Relaxed structures: Ta3Pd

In Ta3Pd, every Pd atom was replaced by Ag or Au. Each began in the structure of Ta3Pd, and the atoms and the lattice relaxed within its symmetry.

Ta3Pd (Cmmm), relaxed in vdW-DF-cx (Quantum ESPRESSO):
{"group": "Cmmm", "cell": {"a": 3.439, "b": 4.421, "c": 8.862}, "sites": [["Pd", "2d", 0, 0, 0.5], ["Ta", "2a", 0, 0, 0], ["Ta", "4l", 0, 0.5, 0.2594]]}

Ta3Pd (Cmmm), relaxed in revTPSS (VASP):
{"group": "Cmmm", "cell": {"a": 3.444, "b": 4.424, "c": 8.842}, "sites": [["Pd", "2d", 0, 0, 0.5], ["Ta", "2a", 0, 0, 0], ["Ta", "4l", 0, 0.5, 0.2593]]}

Ta3Pd (Cmmm), relaxed in TM (VASP):
{"group": "Cmmm", "cell": {"a": 3.461, "b": 4.437, "c": 8.844}, "sites": [["Pd", "2d", 0, 0, 0.5], ["Ta", "2a", 0, 0, 0], ["Ta", "4l", 0, 0.5, 0.2593]]}

Ta3Pd (Cmmm), relaxed in HSEsol (our DFT code):
{"group": "Cmmm", "cell": {"a": 3.457, "b": 4.408, "c": 8.771}, "sites": [["Pd", "2d", 0, 0, 0.5], ["Ta", "2a", 0, 0, 0], ["Ta", "4l", 0, 0.5, 0.2598]]}

Ta3Ag (Cmmm), relaxed in r2SCAN (our DFT code):
{"group": "Cmmm", "cell": {"a": 3.394, "b": 4.458, "c": 9.381}, "sites": [["Ag", "2d", 0, 0, 0.5], ["Ta", "2a", 0, 0, 0], ["Ta", "4l", 0, 0.5, 0.2468]]}

Ta3Ag (Cmmm), relaxed in PBEsol (our DFT code):
{"group": "Cmmm", "cell": {"a": 3.375, "b": 4.425, "c": 9.288}, "sites": [["Ag", "2d", 0, 0, 0.5], ["Ta", "2a", 0, 0, 0], ["Ta", "4l", 0, 0.5, 0.248]]}

Ta3Ag (Cmmm), relaxed in revTPSS (VASP):
{"group": "Cmmm", "cell": {"a": 3.377, "b": 4.44, "c": 9.292}, "sites": [["Ag", "2d", 0, 0, 0.5], ["Ta", "2a", 0, 0, 0], ["Ta", "4l", 0, 0.5, 0.2478]]}

Ta3Ag (Cmmm), relaxed in TM (VASP):
{"group": "Cmmm", "cell": {"a": 3.383, "b": 4.459, "c": 9.314}, "sites": [["Ag", "2d", 0, 0, 0.5], ["Ta", "2a", 0, 0, 0], ["Ta", "4l", 0, 0.5, 0.2475]]}

Ta3Ag (Cmmm), relaxed in HSEsol (our DFT code):
{"group": "Cmmm", "cell": {"a": 3.385, "b": 4.419, "c": 9.294}, "sites": [["Ag", "2d", 0, 0, 0.5], ["Ta", "2a", 0, 0, 0], ["Ta", "4l", 0, 0.5, 0.2465]]}

Ta3Au (Cmmm), relaxed in r2SCAN (our DFT code):
{"group": "Cmmm", "cell": {"a": 3.477, "b": 4.431, "c": 9.181}, "sites": [["Au", "2d", 0, 0, 0.5], ["Ta", "2a", 0, 0, 0], ["Ta", "4l", 0, 0.5, 0.2512]]}

Ta3Au (Cmmm), relaxed in vdW-DF-cx (Quantum ESPRESSO):
{"group": "Cmmm", "cell": {"a": 3.464, "b": 4.412, "c": 9.117}, "sites": [["Au", "2d", 0, 0, 0.5], ["Ta", "2a", 0, 0, 0], ["Ta", "4l", 0, 0.5, 0.2515]]}

Ta3Au (Cmmm), relaxed in revTPSS (VASP):
{"group": "Cmmm", "cell": {"a": 3.457, "b": 4.415, "c": 9.122}, "sites": [["Au", "2d", 0, 0, 0.5], ["Ta", "2a", 0, 0, 0], ["Ta", "4l", 0, 0.5, 0.2513]]}

Ta3Au (Cmmm), relaxed in TM (VASP):
{"group": "Cmmm", "cell": {"a": 3.465, "b": 4.424, "c": 9.14}, "sites": [["Au", "2d", 0, 0, 0.5], ["Ta", "2a", 0, 0, 0], ["Ta", "4l", 0, 0.5, 0.2514]]}

Ta3Au (Cmmm), relaxed in HSE06 (our DFT code):
{"group": "Cmmm", "cell": {"a": 3.484, "b": 4.449, "c": 9.148}, "sites": [["Au", "2d", 0, 0, 0.5], ["Ta", "2a", 0, 0, 0], ["Ta", "4l", 0, 0.5, 0.2499]]}

Ta3Au (Cmmm), relaxed in HSEsol (our DFT code):
{"group": "Cmmm", "cell": {"a": 3.468, "b": 4.392, "c": 9.091}, "sites": [["Au", "2d", 0, 0, 0.5], ["Ta", "2a", 0, 0, 0], ["Ta", "4l", 0, 0.5, 0.2508]]}
